Relaxed point defects in AsTeSe (C2/m)

Each is one defect in a periodic cell, named by the atoms that it adds and removes. Nearby atoms may have rearranged, and its site needn't be the most stable one. Unless it was free, the lattice is the bulk crystal's, which may come from another functional.

One interstitial Te atom (As16Se16Te17, charge -2), loosely relaxed in r2SCAN+rVV10:
49
Lattice="2.6214 7.9861 -7.5369 -2.6214 7.9861 7.5369 8.4437 0 8.0972" pbc="T T T"
As 3.212 8.126 -4.827
Se 5.646 8.081 -4.208
Se 2.731 6.169 -3.013
Se 2.838 10.115 -3.033
As 5.056 6.192 -2.391
Te 4.194 12.134 -0.568
Te 4.336 4.044 -0.466
Te 4.247 8.041 -0.491
Te 1.195 2.155 0.701
Te 1.124 6.116 0.692
Te 1.128 10.123 0.668
Te 1.134 14.122 0.688
Te 6.551 8.104 1.119
As 0.42 7.988 2.626
As 0.489 12.056 2.596
As 0.425 3.968 2.688
As 5.887 5.848 3.002
Se 8.965 8.57 2.955
As 5.764 9.861 3.015
Se 2.748 8.099 3.124
Te 8.721 11.142 3.134
Se 2.794 12.033 3.151
Se 2.985 4.079 3.338
Se 8.23 5.716 3.636
Se 0.077 6.117 4.51
Se 0.09 10.145 4.545
Se 5.708 8.059 4.793
Se 5.544 3.991 4.95
Se 5.556 12.111 4.945
As 2.551 2.136 5.129
As 2.409 5.98 5.062
As 2.408 10.038 5.054
As 8.079 7.643 5.317
As 7.887 3.898 5.59
As 7.819 12.127 5.703
Te 1.684 8.092 7.051
Te 7.25 9.96 7.308
Te 7.16 5.93 7.434
Te 7.19 1.948 7.46
Te 7.085 14.086 7.596
Te 3.852 4.037 8.525
Te 3.992 8.043 8.547
Te 4.03 11.989 8.561
As 3.283 5.953 10.518
As 3.327 9.895 10.557
Se 5.608 6.148 11.042
Se 5.643 9.94 11.172
Se 2.98 8.063 12.492
As 5.302 8.043 13.081

One interstitial Te atom (As16Se16Te17, charge -4), loosely relaxed in r2SCAN+rVV10:
49
Lattice="2.6214 7.9861 -7.5369 -2.6214 7.9861 7.5369 8.4437 0 8.0972" pbc="T T T"
As 2.908 7.983 -4.732
Se 5.47 7.887 -4.435
Se 2.738 6.083 -3.074
Se 2.722 9.908 -3.05
As 5.17 10.011 -2.43
Te 4.461 7.796 -0.609
Te 4.18 11.809 -0.619
Te 4.402 3.912 -0.508
Te 1.151 9.97 0.649
Te 1.194 2.042 0.665
Te 1.199 5.99 0.714
Te 1.163 14.006 0.683
Te 6.657 7.981 1.047
As 0.573 3.964 2.638
As 0.47 12.037 2.564
As 0.54 7.892 2.661
As 5.889 9.887 2.93
Se 2.807 11.974 3.04
As 5.905 6.041 3.078
Se 2.985 7.848 3.234
Se 3.02 3.863 3.268
As 5.663 13.847 3.33
Se 8.34 9.665 3.542
Se 8.309 5.964 3.604
Se 0.222 5.985 4.47
Se 0.141 10.003 4.516
As 2.794 14.044 4.683
Se 5.649 4.02 4.943
Se 5.587 7.874 4.869
Se 5.661 11.913 4.936
As 2.558 6.014 5.04
As 2.423 9.95 5.167
As 8.049 7.87 5.425
As 8.01 4.078 5.497
As 8.072 11.632 5.499
Te 1.694 7.981 6.957
Te 7.388 13.848 7.192
Te 7.219 2.001 7.434
Te 7.244 5.925 7.37
Te 7.157 9.743 7.477
Te 4.073 11.979 8.536
Te 3.781 4.026 8.632
Te 3.914 7.866 8.626
As 3.358 10.062 10.449
Te 6.114 4.674 10.535
Se 6.235 7.221 10.531
Se 5.68 10.137 11.082
Se 3.059 8.01 12.454
As 5.417 8.211 12.92

One interstitial Te atom (As16Se16Te17, charge +1, atomic moments summing to 0.6 μB), loosely relaxed in r2SCAN+rVV10:
49
Lattice="2.6214 7.9861 -7.5369 -2.6214 7.9861 7.5369 8.4437 0 8.0972" pbc="T T T"
As 3.219 8.036 -4.949
Se 5.509 7.957 -4.317
Se 2.779 10.062 -3.146
Se 2.766 6.084 -3.038
As 5.055 6.056 -2.399
As 5.061 10.1 -2.406
Te 4.04 11.992 -0.602
Te 4.31 7.958 -0.472
Te 4.355 3.978 -0.436
Te 1.358 6.129 0.62
Te 1.226 13.998 0.633
Te 1.444 1.979 0.651
Te 1.201 10.052 0.659
Te 6.626 8.003 1.026
As 0.835 4.019 2.571
As 0.557 7.987 2.597
As 0.521 12.015 2.606
As 5.994 5.914 3.01
As 5.855 9.884 2.971
Se 2.847 7.96 3.225
Se 2.818 11.952 3.205
Se 3.165 3.972 3.358
Se 8.205 9.681 3.495
Se 8.333 5.922 3.558
Se 0.135 5.974 4.408
Se 0.12 10.02 4.517
Se 5.596 11.998 4.847
Se 5.582 7.966 4.949
Se 5.737 4.004 4.964
As 2.412 5.997 5.137
As 2.411 10.02 5.144
As 8.097 4.031 5.39
As 7.897 7.962 5.508
As 7.838 11.933 5.6
Te 1.676 7.98 7.054
Te 7.337 5.951 7.432
Te 7.23 9.942 7.417
Te 7.239 13.909 7.416
Te 7.404 1.949 7.482
Te 3.76 4.007 8.457
Te 4.002 8.012 8.541
Te 4.076 11.999 8.567
Te 6.569 3.923 9.607
As 3.274 6.036 10.439
As 3.376 10.026 10.559
Se 5.64 6.162 11.029
Se 5.707 9.937 11.099
Se 2.957 8.048 12.468
As 5.266 7.977 12.978

One interstitial Te atom (As16Se16Te17, charge +3, atomic moments summing to 0.6 μB), relaxed in r2SCAN+rVV10:
49
Lattice="2.6214 7.9861 -7.5369 -2.6214 7.9861 7.5369 8.4437 0 8.0972" pbc="T T T"
As 3.09 8.141 -5.041
Se 5.402 8.035 -4.368
Se 2.801 5.957 -2.965
Se 2.654 10.26 -2.99
As 5.155 6.199 -2.637
Te 3.247 8.312 -1.03
Te 4.365 12.117 -0.393
Te 4.497 4 -0.241
Te 1.059 2.137 0.708
Te 1.024 6.054 0.705
Te 1.281 10.14 0.737
Te 1.146 14.136 0.688
Te 6.718 7.823 0.984
Te 4.177 6.75 1.094
As 0.444 4.211 2.613
As 0.568 12.183 2.713
As 0.545 8.183 2.763
As 6.315 5.675 3.029
As 6.1 9.778 3.016
Se 2.767 4.03 3.215
Se 2.905 8.255 3.318
Se 2.908 12.216 3.306
Se 8.416 9.793 3.533
Se 8.583 5.683 3.702
Se 0.159 6.228 4.579
Se 0.184 10.147 4.631
Se 5.658 3.892 4.879
Se 5.748 7.86 4.853
Se 5.692 11.835 4.862
As 2.348 2.345 5.058
As 2.424 6.13 5.304
As 2.486 10.137 5.255
As 8.052 7.792 5.444
As 7.951 3.752 5.523
As 8.006 11.829 5.453
Te 1.809 8.098 7.158
Te 7.116 1.734 7.447
Te 7.141 5.833 7.351
Te 7.388 9.827 7.402
Te 7.206 13.749 7.403
Te 4.133 3.929 8.516
Te 4.191 7.891 8.559
Te 4.308 11.778 8.584
As 3.472 5.793 10.469
As 3.474 9.748 10.522
Se 5.763 5.85 11.094
Se 5.762 9.794 11.163
Se 3.006 7.912 12.428
As 5.301 7.782 13.042

One interstitial Te atom (As16Se16Te17, charge -1, atomic moments summing to 0.5 μB), loosely relaxed in r2SCAN+rVV10:
49
Lattice="2.6214 7.9861 -7.5369 -2.6214 7.9861 7.5369 8.4437 0 8.0972" pbc="T T T"
As 3.25 8.143 -4.849
Se 5.67 8.083 -4.201
Se 2.735 6.185 -3.035
Se 2.808 10.099 -3.039
As 5.043 6.206 -2.391
As 5.13 10.118 -2.399
Te 4.161 12.117 -0.567
Te 4.307 4.052 -0.454
Te 4.267 8.086 -0.474
Te 1.191 2.164 0.66
Te 1.156 6.113 0.683
Te 1.181 10.131 0.663
Te 1.163 14.111 0.672
Te 6.607 8.084 1.083
As 0.48 8.057 2.603
As 0.503 12.073 2.583
As 0.504 4.019 2.669
Se 8.998 8.46 2.901
As 5.845 10.025 2.933
As 5.927 5.878 2.999
Te 8.64 11.015 3.129
Se 2.785 8.071 3.183
Se 2.801 12.051 3.184
Se 2.919 4.075 3.279
Se 8.235 5.665 3.607
Se 0.079 6.135 4.498
Se 0.096 10.151 4.529
Se 5.734 8.117 4.806
Se 5.534 12.066 4.941
Se 5.513 3.988 4.981
As 2.384 6.049 5.112
As 2.398 10.096 5.105
As 8.042 7.648 5.33
As 7.844 3.868 5.583
As 7.802 12.105 5.699
Te 1.66 8.083 7.065
Te 7.285 9.893 7.322
Te 7.175 5.929 7.446
Te 7.163 1.933 7.47
Te 7.106 14.044 7.588
Te 3.831 4.106 8.499
Te 3.968 8.03 8.584
Te 4.002 11.964 8.58
As 3.261 6.011 10.56
As 3.284 9.888 10.586
Se 5.599 6.09 11.071
Se 5.612 9.914 11.179
Se 2.973 8.028 12.505
As 5.306 8.031 13.081

One interstitial Se atom (As16Se17Te16, charge +2), relaxed in r2SCAN+rVV10:
49
Lattice="2.6214 7.9861 -7.5369 -2.6214 7.9861 7.5369 8.4437 0 8.0972" pbc="T T T"
As 3.197 8.034 -4.885
Se 5.487 7.949 -4.264
Se 2.768 10.059 -3.064
Se 2.736 6.113 -2.991
As 5.034 6.056 -2.382
As 5.034 10.093 -2.329
Te 4.029 12.007 -0.513
Te 4.31 3.982 -0.415
Te 4.335 7.968 -0.424
Te 1.506 1.993 0.732
Te 1.401 6.148 0.707
Te 1.191 10.066 0.695
Te 1.192 14.013 0.681
Te 6.664 7.999 1.047
As 0.775 4.008 2.591
As 0.537 8.007 2.645
As 0.501 12.02 2.627
As 5.869 9.945 2.946
As 5.967 5.912 2.998
Se 2.799 11.968 3.233
Se 3.045 3.971 3.34
Se 2.835 7.977 3.259
Se 8.312 5.9 3.549
Se 8.226 9.853 3.517
Se 0.126 6.018 4.473
Se 0.095 10.018 4.562
Se 5.577 7.985 4.943
Se 5.58 12.004 4.868
Se 5.72 3.987 4.956
As 2.401 6.049 5.166
As 2.393 10.055 5.163
As 8.076 3.985 5.278
As 7.885 8.148 5.336
As 7.835 11.939 5.597
Te 1.703 7.989 7.103
Te 7.224 9.956 7.435
Te 7.229 13.925 7.412
Te 7.409 5.931 7.497
Te 7.462 1.867 7.563
Te 3.771 3.967 8.451
Te 4.062 7.989 8.541
Te 4.049 12.007 8.55
Se 6.727 3.89 8.988
As 3.3 5.973 10.441
As 3.371 9.969 10.496
Se 5.658 6.003 11.047
Se 5.704 9.945 11.061
Se 2.996 8.009 12.418
As 5.312 7.804 12.784

One interstitial Se atom (As16Se17Te16, charge +4), loosely relaxed in r2SCAN+rVV10:
49
Lattice="2.6214 7.9861 -7.5369 -2.6214 7.9861 7.5369 8.4437 0 8.0972" pbc="T T T"
As 3.021 7.782 -4.718
Se 5.336 7.892 -4.16
Se 2.628 6.033 -2.795
Se 2.657 10.116 -2.784
As 5.013 9.979 -2.303
As 4.951 5.95 -2.245
Te 4.433 12.002 -0.361
Te 4.239 3.908 -0.327
Te 4.231 7.96 -0.334
Te 1.274 1.421 0.575
Te 1.202 6.256 0.672
Te 1.183 10.131 0.798
Te 1.158 14.103 0.752
Te 6.675 8.035 0.991
As 0.531 8.092 2.555
As 5.952 6.047 2.858
As 6.035 10.031 2.902
As 0.43 11.919 2.877
Se 2.722 3.886 3.31
As 0.381 4.145 3.256
Se 2.787 8.008 3.297
Se 2.759 12.013 3.342
Se 8.302 5.944 3.444
Se 8.361 9.981 3.451
Se 0.074 10.13 4.663
Se 5.646 3.986 4.791
Se 0.113 6.086 4.827
Se 5.649 8.144 4.818
Se 5.716 12.113 4.752
As 7.98 4.082 5.108
As 2.414 10.035 5.212
As 2.463 6.043 5.276
As 8.016 11.903 5.335
As 7.953 8.081 5.38
Te 1.777 7.984 7.132
Te 7.337 14.002 7.24
Te 7.284 6.118 7.288
Te 7.31 10.044 7.314
Te 7.187 1.361 7.364
Te 4.253 4.011 8.434
Te 4.219 8.098 8.416
Te 4.038 12.114 8.483
Se 8.084 3.465 8.636
As 3.512 5.964 10.313
As 3.423 10.027 10.369
Se 5.843 6.005 10.841
Se 5.762 10.049 10.878
Se 3.134 8.002 12.242
As 5.493 7.857 12.541

One interstitial Se atom (As16Se17Te16, charge -2), loosely relaxed in r2SCAN+rVV10:
49
Lattice="2.6214 7.9861 -7.5369 -2.6214 7.9861 7.5369 8.4437 0 8.0972" pbc="T T T"
As 3.088 7.968 -4.9
Se 5.484 7.765 -4.503
Se 2.809 6.018 -3.058
Se 2.779 9.962 -3.025
As 5.08 10.098 -2.361
Te 4.396 3.933 -0.485
Te 4.424 7.815 -0.526
Te 4.3 11.827 -0.447
Te 1.209 2.02 0.686
Te 1.213 5.995 0.713
Te 1.169 9.943 0.679
Te 1.161 13.98 0.668
Te 6.68 7.956 1.042
As 0.468 11.969 2.586
As 0.609 4.013 2.688
As 0.519 7.882 2.704
As 5.983 9.999 2.945
As 5.988 5.976 3.042
Se 2.797 11.935 3.098
Se 3.002 3.898 3.276
Se 2.956 7.876 3.279
As 5.671 14.031 3.28
Se 8.295 5.895 3.639
Se 8.263 9.714 3.605
Se 0.239 5.969 4.533
Se 0.141 10.003 4.543
As 2.611 13.987 4.825
Se 5.648 11.952 4.928
Se 5.633 3.988 4.968
Se 5.573 7.871 4.989
As 2.558 6.106 5.106
As 2.443 9.979 5.161
As 8.003 11.696 5.493
As 7.944 4.006 5.57
As 7.865 7.866 5.619
Te 1.678 8.014 6.998
Te 7.312 13.857 7.27
Te 7.194 1.953 7.521
Te 7.199 5.865 7.489
Te 7.147 9.805 7.534
Te 4.07 11.958 8.569
Te 3.945 4.082 8.711
Te 3.904 7.854 8.663
As 3.361 10 10.498
Se 6.224 4.687 10.675
Se 6.222 7.063 10.654
Se 5.682 10.048 11.116
Se 3.054 8.002 12.477
As 5.416 8.136 12.995

One interstitial Se atom (As16Se17Te16, charge -4), loosely relaxed in r2SCAN+rVV10:
49
Lattice="2.6214 7.9861 -7.5369 -2.6214 7.9861 7.5369 8.4437 0 8.0972" pbc="T T T"
As 3.016 7.874 -4.959
Se 5.398 7.866 -4.406
Se 2.75 5.894 -3.105
Se 2.664 9.92 -3.083
As 5.08 6.069 -2.497
As 5.004 10.031 -2.499
Te 4.399 3.851 -0.525
Te 4.247 7.756 -0.517
Te 4.304 11.878 -0.536
Te 1.087 1.914 0.633
Te 1.182 5.93 0.611
Te 1.246 9.885 0.624
Te 1.187 13.928 0.661
Te 6.569 8.01 1.06
As 0.461 3.9 2.574
As 0.578 11.885 2.552
As 0.559 7.904 2.651
As 5.988 10.135 2.885
As 5.968 6.064 3.039
As 5.904 2.214 3.118
Se 2.891 11.859 3.134
Se 2.903 7.832 3.184
Se 3.096 3.801 3.316
Se 8.185 9.251 3.262
Se 8.27 5.753 3.555
Se 0.205 6.024 4.533
Se 0.213 9.897 4.513
Se 5.934 12.061 4.749
Se 5.608 3.951 4.976
As 2.578 5.894 5.005
Se 5.558 7.839 5.04
As 8.322 12.537 5.002
As 2.545 9.97 5.094
As 7.892 7.956 5.523
As 7.928 4.015 5.652
Te 1.803 7.892 6.987
Te 7.406 10.078 7.203
Te 7.261 13.99 7.382
Te 7.058 2.122 7.533
Te 7.148 6.039 7.508
Te 3.996 4.064 8.529
Te 4.003 8.161 8.617
Te 4.055 12.047 8.576
Se 6.579 4.021 10.124
As 3.114 6.515 10.69
Se 5.81 6.634 11.224
Se 5.725 10.013 11.224
Se 2.865 8.125 12.451
As 5.492 8.218 13.024

One interstitial Se atom (As16Se17Te16, charge +1, atomic moments summing to 0.7 μB), loosely relaxed in r2SCAN+rVV10:
49
Lattice="2.6214 7.9861 -7.5369 -2.6214 7.9861 7.5369 8.4437 0 8.0972" pbc="T T T"
As 3.211 8.032 -4.915
Se 5.501 7.953 -4.285
Se 2.75 10.042 -3.086
Se 2.761 6.106 -3.014
As 5.054 6.07 -2.387
As 5.022 10.118 -2.373
Te 4.07 12.016 -0.528
Te 4.335 3.992 -0.429
Te 4.349 7.974 -0.427
Te 1.317 6.12 0.631
Te 1.206 14.026 0.648
Te 1.494 1.999 0.713
Te 1.214 10.067 0.671
Te 6.687 7.998 1.047
As 0.743 4.005 2.542
As 0.546 8.006 2.612
As 0.524 12.022 2.613
As 5.984 5.936 3.009
As 5.911 9.917 2.994
Se 2.835 7.972 3.242
Se 2.819 11.964 3.224
Se 3.061 3.988 3.334
Se 8.324 5.905 3.556
Se 8.232 9.849 3.557
Se 0.107 6.011 4.434
Se 0.109 10.035 4.532
Se 5.61 7.981 4.948
Se 5.593 11.995 4.865
Se 5.69 3.999 4.954
As 2.382 6.003 5.136
As 2.401 10.03 5.16
As 8.037 4.074 5.382
As 7.932 8.02 5.492
As 7.873 11.889 5.524
Te 1.683 7.989 7.083
Te 7.311 6.022 7.409
Te 7.242 9.94 7.419
Te 7.236 13.89 7.404
Te 7.416 1.94 7.588
Te 3.836 4.013 8.441
Te 4.018 8.011 8.554
Te 4.053 11.997 8.575
Se 6.698 3.813 9.217
As 3.3 5.959 10.421
As 3.364 10 10.546
Se 5.657 6.013 11.025
Se 5.689 9.924 11.097
Se 2.959 8.009 12.453
As 5.268 7.817 12.821

One interstitial Se atom (As16Se17Te16, charge -1, atomic moments summing to 0.5 μB), loosely relaxed in r2SCAN+rVV10:
49
Lattice="2.6214 7.9861 -7.5369 -2.6214 7.9861 7.5369 8.4437 0 8.0972" pbc="T T T"
As 3.104 7.989 -4.912
Se 5.422 7.877 -4.353
Se 2.743 6.003 -2.981
Se 2.754 10.007 -3.009
As 5.051 6.01 -2.426
As 5.062 10.088 -2.374
Te 4.351 3.911 -0.454
Te 4.338 7.895 -0.44
Te 4.3 11.907 -0.449
Te 1.191 1.977 0.689
Te 1.253 5.984 0.702
Te 1.178 9.973 0.688
Te 1.19 13.97 0.706
Te 6.669 7.955 1.035
As 0.498 11.931 2.608
As 0.628 4.017 2.7
As 0.572 7.875 2.704
As 5.985 9.971 2.963
As 5.625 14.027 2.988
As 5.991 5.97 3.05
Se 2.799 11.901 3.2
Se 3.024 3.89 3.295
Se 2.973 7.892 3.286
Se 8.31 5.891 3.608
Se 8.28 9.719 3.572
Se 0.247 5.959 4.529
Se 0.136 9.944 4.552
Se 5.651 3.976 4.95
Se 5.687 11.996 4.877
Se 5.588 7.9 4.978
As 2.445 9.949 5.132
As 2.556 6.047 5.162
As 7.979 4.001 5.534
As 7.997 11.723 5.456
As 7.895 7.86 5.591
Te 1.669 7.962 7.025
Te 7.332 13.862 7.296
Te 7.197 1.96 7.483
Te 7.249 5.877 7.473
Te 7.18 9.825 7.489
Te 3.953 7.876 8.628
Te 4.063 11.982 8.561
Te 4.002 4.066 8.672
As 3.353 10.03 10.511
Se 6.27 4.658 10.607
Se 6.221 7.055 10.611
Se 5.684 10.033 11.097
Se 3.027 7.964 12.414
As 5.36 8.094 12.97

One interstitial Se atom (As16Se17Te16, charge -3, atomic moments summing to 0.6 μB), loosely relaxed in r2SCAN+rVV10:
49
Lattice="2.6214 7.9861 -7.5369 -2.6214 7.9861 7.5369 8.4437 0 8.0972" pbc="T T T"
As 3.02 7.929 -4.94
Se 5.442 7.919 -4.37
Se 2.764 5.931 -3.12
Se 2.718 9.938 -3.105
As 5.12 6.078 -2.519
As 5.065 10.002 -2.493
Te 4.22 7.81 -0.57
Te 4.393 3.893 -0.531
Te 4.315 11.903 -0.543
Te 1.172 5.961 0.63
Te 1.25 9.915 0.635
Te 1.126 1.966 0.655
Te 1.216 13.966 0.662
Te 6.536 7.99 0.991
As 0.519 3.929 2.612
As 0.561 7.967 2.633
As 0.579 11.962 2.563
As 5.972 10.041 2.852
As 5.941 5.987 3.009
As 5.892 2.121 3.071
Se 2.894 11.917 3.144
Se 2.887 7.871 3.164
Se 8.23 9.237 3.211
Se 3.057 3.847 3.292
Se 8.261 5.818 3.556
Se 0.184 5.998 4.52
Se 0.222 9.938 4.526
Se 5.856 12.051 4.785
Se 5.615 3.975 4.93
As 2.531 5.881 5.044
Se 5.559 7.931 4.983
As 2.553 9.99 5.102
As 8.188 12.491 5.234
As 7.947 4.014 5.552
As 7.862 7.928 5.569
Te 1.799 7.932 7.002
Te 7.375 10.073 7.265
Te 7.256 14.027 7.428
Te 7.134 2.074 7.451
Te 7.151 5.989 7.498
Te 4.021 4.05 8.548
Te 4.033 8.147 8.606
Te 4.051 12.044 8.571
Se 6.466 3.81 10.295
As 3.202 6.398 10.652
Se 5.758 6.496 11.218
Se 5.723 9.997 11.217
Se 2.871 8.105 12.393
As 5.527 8.232 13.014

As in place of one Te atom (As17Se16Te15, charge -1), relaxed in r2SCAN+rVV10:
48
Lattice="2.6214 7.9861 -7.5369 -2.6214 7.9861 7.5369 8.4437 0 8.0972" pbc="T T T"
As 3.138 7.979 -4.851
Se 5.435 7.942 -4.26
Se 2.74 6.036 -2.945
Se 2.729 10.004 -2.94
As 4.993 6.19 -2.165
As 4.978 9.797 -2.158
As 4.318 7.979 -0.482
Te 4.325 3.989 -0.41
Te 4.322 11.91 -0.411
Te 1.216 2.026 0.711
Te 1.166 6.017 0.696
Te 1.171 10.02 0.702
Te 1.218 14.008 0.721
Te 6.583 8.001 0.879
As 0.497 7.98 2.649
As 0.545 3.97 2.677
As 0.532 11.993 2.684
As 6.023 5.979 2.895
As 6.03 9.954 2.875
Se 2.842 4.049 3.2
Se 2.799 7.943 3.24
Se 2.836 11.849 3.206
Se 8.335 5.964 3.465
Se 8.335 9.934 3.464
Se 0.109 6.019 4.579
Se 0.1 10.027 4.586
Se 5.645 8.021 4.812
Se 5.644 4.011 4.853
Se 5.647 12.033 4.857
As 2.425 5.938 5.116
As 2.415 10.037 5.124
As 7.954 4.023 5.412
As 7.957 7.993 5.39
As 7.961 11.969 5.408
Te 1.71 7.942 7.113
Te 7.255 5.984 7.348
Te 7.292 1.989 7.375
Te 7.264 9.931 7.352
Te 7.297 13.922 7.379
Te 4.09 4.031 8.51
Te 4.079 8.015 8.516
Te 4.088 11.992 8.515
As 3.408 5.967 10.474
As 3.402 9.969 10.473
Se 5.722 5.947 11.035
Se 5.717 9.944 11.035
Se 3.039 8.021 12.394
As 5.345 7.995 12.963

As in place of one Te atom (As17Se16Te15, charge -3), relaxed in r2SCAN+rVV10:
48
Lattice="2.6214 7.9861 -7.5369 -2.6214 7.9861 7.5369 8.4437 0 8.0972" pbc="T T T"
As 3.076 7.997 -4.684
Se 5.4 7.965 -4.252
Se 2.753 6.07 -2.906
Se 2.73 9.949 -2.887
As 5.011 6.157 -2.113
As 4.967 9.807 -2.051
As 4.33 7.951 -0.463
Te 4.287 4.083 -0.35
Te 4.265 11.799 -0.283
Te 1.22 2.044 0.727
Te 1.102 10.017 0.718
Te 1.054 6.066 0.779
Te 1.209 14.003 0.763
Te 6.606 8.015 0.859
As 0.565 4.013 2.52
As 0.56 12.001 2.532
As 6.096 5.97 2.774
As 6.067 10.009 2.821
Se 2.826 4.181 3.189
Se 2.814 11.751 3.226
As -0.075 8.008 3.275
Se 8.378 6.003 3.415
Se 2.819 7.973 3.418
Se 8.364 9.897 3.428
Se 5.66 3.929 4.84
Se 0.096 6.078 4.776
Se 5.696 7.996 4.769
Se 0.089 9.97 4.773
Se 5.669 12.071 4.827
As 2.535 6.102 5.016
As 2.487 9.91 5.094
As 8.026 7.981 5.241
As 7.918 4.005 5.576
As 7.92 11.936 5.574
Te 1.705 7.93 7.133
Te 7.383 1.948 7.303
Te 7.232 5.991 7.333
Te 7.258 9.909 7.304
Te 7.331 13.878 7.394
Te 4.121 3.986 8.438
Te 4.129 12.043 8.393
Te 4.044 8.028 8.514
As 3.33 6.104 10.49
As 3.276 9.846 10.571
Se 5.719 9.901 10.844
Se 5.726 5.994 10.853
Se 3.006 8.003 12.219
As 5.89 7.972 12.333

As in place of one Te atom (As17Se16Te15, charge -2, atomic moments summing to 0.6 μB), loosely relaxed in r2SCAN+rVV10:
48
Lattice="2.6214 7.9861 -7.5369 -2.6214 7.9861 7.5369 8.4437 0 8.0972" pbc="T T T"
As 3.123 7.987 -4.737
Se 5.43 7.976 -4.247
Se 2.755 6.064 -2.912
Se 2.712 9.947 -2.891
As 5.017 6.178 -2.125
As 4.948 9.805 -2.065
As 4.334 7.943 -0.463
Te 4.284 4.107 -0.366
Te 4.266 11.79 -0.296
Te 1.21 2.083 0.723
Te 1.046 6.099 0.822
Te 6.621 8.013 0.836
Te 1.09 9.991 0.752
Te 1.204 13.952 0.757
As 0.562 4.003 2.571
As 0.539 12.009 2.597
As 6.089 5.969 2.786
As 6.062 9.977 2.82
Se 2.828 4.124 3.205
As -0.017 8.023 3.231
Se 2.816 11.774 3.209
Se 8.375 6.01 3.419
Se 2.801 7.969 3.407
Se 8.364 9.894 3.426
Se 5.668 3.974 4.832
Se 0.093 6.087 4.75
Se 5.682 7.994 4.759
Se 0.081 9.967 4.763
Se 5.666 12.04 4.83
As 2.498 6.086 5.044
As 2.464 9.927 5.098
As 8.004 7.995 5.265
As 7.937 4.009 5.544
As 7.94 11.945 5.518
Te 1.71 7.939 7.141
Te 7.38 1.928 7.269
Te 7.246 5.954 7.342
Te 7.263 9.942 7.302
Te 7.338 13.909 7.352
Te 4.117 12.052 8.399
Te 4.118 3.977 8.451
Te 4.057 8.02 8.514
As 3.35 6.062 10.479
As 3.307 9.867 10.554
Se 5.725 5.987 10.88
Se 5.713 9.906 10.874
Se 3.053 8.007 12.25
As 5.802 7.97 12.386

As in place of one Se atom (As17Se15Te16, charge +1), loosely relaxed in r2SCAN+rVV10:
48
Lattice="2.6214 7.9861 -7.5369 -2.6214 7.9861 7.5369 8.4437 0 8.0972" pbc="T T T"
As 3.053 7.999 -4.869
As 5.445 7.939 -4.329
Se 2.732 6.049 -2.951
Se 2.723 10.031 -2.951
As 5.082 6.101 -2.536
As 5.069 9.841 -2.541
Te 4.386 7.944 -0.496
Te 4.328 3.834 -0.374
Te 4.364 11.937 -0.436
Te 1.145 2.031 0.722
Te 1.137 6.046 0.721
Te 1.156 10.035 0.749
Te 1.181 14.023 0.771
Te 6.722 8.038 0.99
As 0.473 4.002 2.672
As 0.483 8.003 2.692
As 0.488 12.012 2.701
As 6.027 5.975 2.932
As 6.023 9.965 2.938
Se 2.803 3.923 3.157
Se 2.801 7.9 3.196
Se 2.816 11.923 3.206
Se 8.335 5.92 3.504
Se 8.333 9.927 3.503
Se 0.1 6.01 4.598
Se 0.097 10.016 4.612
Se 5.634 4.021 4.845
Se 5.648 8.032 4.846
Se 5.654 12.042 4.88
As 2.419 5.918 5.128
As 2.399 9.997 5.194
As 7.946 3.971 5.415
As 7.964 7.967 5.413
As 7.971 11.962 5.43
Te 1.769 7.883 7.069
Te 7.24 5.924 7.349
Te 7.233 1.933 7.377
Te 7.264 9.919 7.359
Te 7.273 13.896 7.391
Te 4.083 4.043 8.527
Te 4.116 8.016 8.526
Te 4.092 11.998 8.535
As 3.419 5.982 10.5
As 3.423 9.977 10.453
Se 5.731 5.938 11.055
Se 5.727 9.903 11.052
Se 3.014 8.017 12.393
As 5.326 7.969 12.977

As in place of one Se atom (As17Se15Te16, charge -1), loosely relaxed in r2SCAN+rVV10:
48
Lattice="2.6214 7.9861 -7.5369 -2.6214 7.9861 7.5369 8.4437 0 8.0972" pbc="T T T"
As 3.065 7.967 -4.91
As 5.443 7.963 -4.307
Se 2.751 6.042 -2.968
Se 2.734 10.025 -2.962
As 5.097 6.157 -2.532
As 5.074 9.824 -2.535
Te 4.336 7.951 -0.472
Te 4.305 12.005 -0.383
Te 4.306 3.862 -0.349
Te 1.177 2.014 0.7
Te 1.195 6.021 0.705
Te 1.193 10.024 0.704
Te 1.192 14.025 0.727
Te 6.688 8.026 0.981
As 0.508 3.961 2.673
As 0.547 7.975 2.674
As 0.519 11.987 2.681
As 6.029 5.976 2.938
As 6.017 9.971 2.942
Se 2.813 3.938 3.233
Se 2.842 7.937 3.216
Se 2.823 11.946 3.235
Se 8.336 5.943 3.512
Se 8.328 9.946 3.509
Se 0.12 6.019 4.584
Se 0.125 10.021 4.591
Se 5.639 4.03 4.862
Se 5.651 8.019 4.859
Se 5.641 12.027 4.876
As 2.413 5.924 5.224
As 2.42 10.035 5.223
As 7.944 3.994 5.442
As 7.965 7.996 5.425
As 7.95 12.002 5.446
Te 1.727 7.957 7.078
Te 7.231 1.976 7.405
Te 7.269 5.965 7.385
Te 7.27 9.948 7.377
Te 7.248 13.929 7.411
Te 4.064 4.038 8.526
Te 4.088 8.013 8.519
Te 4.08 11.987 8.531
As 3.409 5.97 10.464
As 3.414 9.981 10.455
Se 5.712 5.971 11.07
Se 5.716 9.923 11.066
Se 2.998 8.029 12.396
As 5.299 7.998 12.996
